Relaxed structures: Fm-3m SrCl2(111) on P-3m1 Ge2Sb2Te5(0001)

3 cells of SrCl2(111) on 4 of Ge2Sb2Te5(0001), with [11-2] along [11-20]; the film is strained by −0.5% and −0.5% in the plane and +0.7% along its normal. The learned potential PET-MAD placed the film on the substrate, for up to three pairs of terminations. DFT then relaxed up to 6 Å on each side of the interface, with the rest of the substrate held and the rest of the film rigid, and the same atoms of each slab alone.

The interface (30 Cl, 16 Ge, 16 Sb, 15 Sr and 40 Te atoms), relaxed in r2SCAN+rVV10:
117
Lattice="8.4865 0 0 -4.2433 7.3495 0 0 0 67.2" pbc="T T F"
Te 2.125 1.227 6.999
Te 6.368 1.227 6.999
Te 0.003 4.902 6.999
Te 4.247 4.902 6.999
Sb 0.006 0.004 8.704
Sb 4.249 0.004 8.704
Sb -2.116 3.679 8.704
Sb 2.127 3.679 8.704
Te 0.002 2.452 10.72
Te 4.245 2.452 10.72
Te -2.12 6.127 10.72
Te 2.124 6.127 10.72
Ge 2.122 1.225 12.38
Ge 6.365 1.225 12.38
Ge 0 4.9 12.38
Ge 4.243 4.9 12.38
Te 0 0 14.099
Te 4.243 0 14.099
Te -2.122 3.675 14.099
Te 2.122 3.675 14.099
Ge 0 2.45 15.818
Ge 4.243 2.45 15.818
Ge -2.122 6.125 15.818
Ge 2.122 6.125 15.818
Te 2.122 1.225 17.477
Te 6.365 1.225 17.477
Te 0 4.9 17.477
Te 4.243 4.9 17.477
Sb 0 0 19.506
Sb 4.243 0 19.506
Sb -2.122 3.675 19.506
Sb 2.122 3.675 19.506
Te 0 2.45 21.209
Te 4.243 2.45 21.209
Te -2.122 6.125 21.209
Te 2.122 6.125 21.209
Te 2.122 1.225 24.319
Te 6.365 1.225 24.319
Te 0 4.9 24.319
Te 4.243 4.9 24.319
Sb 0 0 26.022
Sb 4.243 0 26.022
Sb -2.122 3.675 26.022
Sb 2.122 3.675 26.022
Te 0 2.45 28.051
Te 4.243 2.45 28.051
Te -2.122 6.125 28.051
Te 2.122 6.125 28.051
Ge 2.122 1.225 29.71
Ge 6.365 1.225 29.71
Ge 0 4.9 29.71
Ge 4.243 4.9 29.71
Te 0 0 31.429
Te 4.243 0 31.429
Te -2.122 3.675 31.429
Te 2.122 3.675 31.429
Ge 0 2.45 33.148
Ge 4.243 2.45 33.148
Ge -2.122 6.125 33.148
Ge 2.122 6.125 33.148
Te 2.131 1.192 34.827
Te 6.374 1.23 34.826
Te 0.041 4.889 34.825
Te 4.265 4.89 34.832
Sb 0.002 0.012 36.85
Sb 4.228 0.01 36.825
Sb 2.091 3.696 36.833
Sb 6.343 3.665 36.838
Te 4.31 2.435 38.539
Te -2.123 6.15 38.542
Te 2.118 6.068 38.541
Te 0.025 2.444 38.565
Cl 7.139 0.005 41.865
Cl 2.834 2.417 41.869
Cl -1.347 4.834 41.864
Sr 5.704 2.419 42.929
Sr 1.46 4.869 42.929
Sr -2.782 7.317 42.929
Cl 4.289 4.868 43.929
Cl 0.047 7.318 43.929
Cl 0.046 2.418 43.961
Cl 5.697 2.418 45.931
Cl 1.464 4.873 45.931
Cl -2.779 7.312 45.931
Sr 0.046 2.418 46.94
Sr 4.29 4.868 46.94
Sr 0.046 7.318 46.94
Cl 2.874 2.417 47.959
Cl -1.369 4.867 47.959
Cl 2.874 7.317 47.959
Cl 0.046 2.418 49.97
Cl 4.29 4.868 49.97
Cl 0.047 7.317 49.97
Sr 2.875 2.418 50.989
Sr -1.368 4.868 50.989
Sr 2.875 7.318 50.989
Cl 5.703 2.417 52.008
Cl 1.46 4.867 52.008
Cl -2.783 7.317 52.008
Cl 2.875 2.418 54.019
Cl -1.368 4.868 54.019
Cl 2.875 7.317 54.019
Sr 5.704 2.418 55.038
Sr 1.461 4.868 55.038
Sr -2.783 7.318 55.038
Cl 0.044 2.417 56.05
Cl 4.287 4.867 56.05
Cl 0.044 7.316 56.05
Cl 5.707 2.421 58.047
Cl 1.463 4.871 58.047
Cl -2.78 7.32 58.047
Sr 0.047 2.417 59.059
Sr 4.29 4.867 59.059
Sr 0.047 7.317 59.059
Cl 2.88 2.421 60.177
Cl -1.364 4.871 60.177
Cl 2.88 7.321 60.177

The strained slab of Fm-3m SrCl2(111) alone (30 Cl and 15 Sr atoms), relaxed in r2SCAN+rVV10:
45
Lattice="8.4865 0 0 -4.2433 7.3495 0 0 0 32" pbc="T T F"
Cl 2.876 2.419 6.814
Cl -1.368 4.869 6.814
Cl 2.876 7.319 6.814
Sr 5.703 2.418 7.929
Sr 1.46 4.868 7.929
Sr -2.783 7.318 7.929
Cl 0.045 2.417 8.941
Cl 4.288 4.867 8.941
Cl 0.045 7.316 8.941
Cl 5.705 2.417 10.937
Cl 1.461 4.867 10.937
Cl -2.782 7.317 10.937
Sr 0.047 2.417 11.949
Sr 4.29 4.867 11.949
Sr 0.047 7.317 11.949
Cl 2.875 2.417 12.968
Cl -1.368 4.867 12.968
Cl 2.875 7.316 12.968
Cl 0.047 2.417 14.979
Cl 4.29 4.867 14.979
Cl 0.047 7.317 14.979
Sr 2.876 2.417 15.998
Sr -1.367 4.867 15.998
Sr 2.876 7.317 15.998
Cl 5.704 2.417 17.017
Cl 1.46 4.867 17.017
Cl -2.783 7.316 17.017
Cl 2.876 2.417 19.028
Cl -1.367 4.867 19.028
Cl 2.876 7.317 19.028
Sr 5.705 2.417 20.047
Sr 1.461 4.867 20.047
Sr -2.782 7.317 20.047
Cl 0.045 2.416 21.059
Cl 4.288 4.866 21.059
Cl 0.045 7.316 21.059
Cl 5.707 2.42 23.057
Cl 1.464 4.87 23.057
Cl -2.779 7.32 23.057
Sr 0.047 2.416 24.069
Sr 4.291 4.866 24.069
Sr 0.047 7.316 24.069
Cl 2.88 2.42 25.186
Cl -1.363 4.87 25.186
Cl 2.88 7.32 25.186
